Relaxed structures from a DFT study of Ni3Al4 (Ia-3d)

They can include metastable forms and reference structures, such as a clean host or a free molecule. Learned potentials proposed many of the starting structures, and made any amorphous part.

A crystal (Ni3Al4), relaxed in rev-vdW-DF2:
{"group": "Ia-3d", "cell": {"a": 11.376}, "sites": [["Al", "16a", 0, 0, 0], ["Al", "48f", 0, 0.25, 0.0087], ["Ni", "48g", 0.1189, 0.125, 0.8689]]}
